Relaxed surfaces of ScKS4Mg2 (P-3m1)

Miller indices refer to the conventional cell with roughly a = 3.9 Å, c = 13.9 Å. A slab's termination, or an adsorbate's site, needn't be the most stable one. Unless it was free, the lattice is the bulk crystal's, which may come from another functional.

A (01-12) slab (4 K, 8 Mg, 16 S and 4 Sc atoms), relaxed in r2SCAN:
32
Lattice="3.8957 0 0 0 15.5268 0 0 0 25.9447" pbc="T T F"
K 1.948 7.814 7.965
S 1.948 13.796 8.183
S 0 5.124 8.314
Mg 1.948 3.794 8.421
S 0 10.117 8.403
Sc 0 15.179 8.837
S 1.948 1.492 8.914
Mg 1.948 11.417 8.963
Mg 0 5.441 10.802
S 1.948 6.736 11.297
S 0 15.242 11.328
K 0 9.242 11.351
Sc 1.948 1.422 11.54
S 1.948 11.691 11.515
S 0 3.151 11.799
Mg 0 12.922 12.192
Mg 1.948 7.003 13.753
S 1.948 1.247 14.146
Sc 0 2.976 14.404
S 0 8.235 14.43
S 1.948 4.683 14.617
K 1.948 10.683 14.594
S 0 13.19 14.648
Mg 1.948 14.484 15.143
S 0 2.907 17.031
Mg 0 8.509 16.982
Sc 1.948 4.746 17.107
Mg 0 0.605 17.524
S 1.948 9.808 17.542
S 1.948 14.801 17.631
S 0 6.129 17.762
K 0 12.111 17.979

A (0001) slab (2 K, 4 Mg, 8 S and 2 Sc atoms), relaxed in r2SCAN:
16
Lattice="3.8957 0 0 0 6.7475 0 0 0 29.544" pbc="T T F"
K 0 6.717 8.146
S 0 2.244 9.996
S 1.948 5.627 10.062
Mg 1.948 1.176 10.995
Mg 0 4.448 10.964
S 1.948 1.128 13.434
S 0 4.495 13.42
Sc 1.948 3.376 14.774
Sc 0 6.746 14.77
S 0 2.246 16.11
S 1.948 5.626 16.124
Mg 0 2.198 18.549
Mg 1.948 5.674 18.58
S 1.948 1.13 19.548
S 0 4.494 19.482
K 1.948 3.404 21.398

A (01-13) slab (8 K, 16 Mg, 32 S and 8 Sc atoms), relaxed in r2SCAN:
64
Lattice="7.7914 0 0 -1.9478 17.2625 0 0 0 26.4921" pbc="T T F"
K 0.004 5.261 7.487
S 1.926 2.974 8.136
S 5.862 2.981 8.129
Mg -0.005 1.684 8.534
Mg 3.896 1.735 8.465
S 1.945 13.535 9.233
S 5.847 13.532 9.243
S 1.954 16.829 9.397
S 5.838 16.788 9.418
Sc 0.003 15.002 9.662
Sc 3.893 14.99 9.676
S 0 10.004 10.123
S 3.895 10.046 10.136
K 1.993 7.728 10.329
K 5.798 7.728 10.329
Mg 1.963 3.79 10.504
Mg 5.827 3.795 10.498
Mg 1.939 11.378 10.487
Mg 5.852 11.376 10.49
S 0.001 5.195 10.669
S 3.894 5.171 10.738
S 1.94 1.72 11.916
S 5.852 1.723 11.907
Sc 1.948 17.236 11.981
Sc 5.843 17.219 11.997
S 0.007 15.517 12.1
S 3.889 15.506 12.119
S 1.945 12.081 12.948
S 5.846 12.082 12.95
Mg 3.895 5.84 13.101
Mg 0.001 5.859 13.08
K 0 9.614 13.24
K 3.896 9.626 13.252
Mg 0.001 13.4 13.391
Mg 3.895 13.381 13.412
S 1.95 7.16 13.545
S 5.841 7.159 13.542
S 0.007 3.735 14.373
S 3.888 3.723 14.392
Sc 1.947 2.004 14.511
Sc 5.844 2.022 14.495
S -0.008 0.255 14.585
S 3.904 0.258 14.576
S 3.895 14.045 15.824
S 0.002 14.069 15.754
Mg 1.956 7.863 16.005
Mg 5.835 7.864 16.002
Mg 5.86 15.446 15.994
Mg 1.933 15.451 15.988
K 1.903 11.512 16.163
K 5.889 11.512 16.163
S 0 9.194 16.356
S 3.895 9.237 16.369
Sc 3.892 4.239 16.83
Sc 0.002 4.251 16.817
S 1.942 2.412 17.095
S 5.849 2.453 17.074
S 5.84 5.709 17.249
S 1.95 5.706 17.26
Mg 1.947 0.244 18.028
Mg 5.848 0.294 17.958
S 1.97 16.266 18.357
S 5.825 16.26 18.363
K 3.891 13.98 19.006

A (01-14) slab (5 K, 10 Mg, 20 S and 5 Sc atoms), relaxed in r2SCAN:
40
Lattice="3.8957 0 0 0 19.4337 0 0 0 26.7715" pbc="T T F"
S 1.948 7.353 7.661
K 0 4.906 8.071
Mg 0 8.608 8.114
S 1.948 16.504 8.641
S 1.948 13.158 8.732
Sc 0 14.8 8.982
S 1.948 2.53 9.114
Mg 0 1.227 9.505
S 0 9.853 10.167
Mg 1.948 11.372 10.329
K 1.948 7.399 10.872
S 0 18.78 10.899
Sc 1.948 17.046 11.044
Mg 1.948 3.531 11.445
S 0 15.368 11.419
S 0 4.985 11.471
S 1.948 12.093 12.729
Mg 0 13.533 12.995
S 1.948 1.733 13.111
Sc 0 0 13.386
K 0 9.717 13.386
S 1.948 17.701 13.66
Mg 0 5.901 13.777
S 1.948 7.341 14.042
S 0 14.449 15.3
Mg 1.948 15.903 15.327
S 0 4.066 15.352
Sc 1.948 2.388 15.727
S 0 0.654 15.873
K 1.948 12.034 15.899
Mg 1.948 8.061 16.443
S 0 9.581 16.605
Mg 0 18.207 17.266
S 1.948 16.904 17.657
Sc 0 4.633 17.79
S 1.948 6.276 18.04
S 1.948 2.929 18.131
Mg 0 10.826 18.657
K 0 14.528 18.7
S 1.948 12.08 19.111
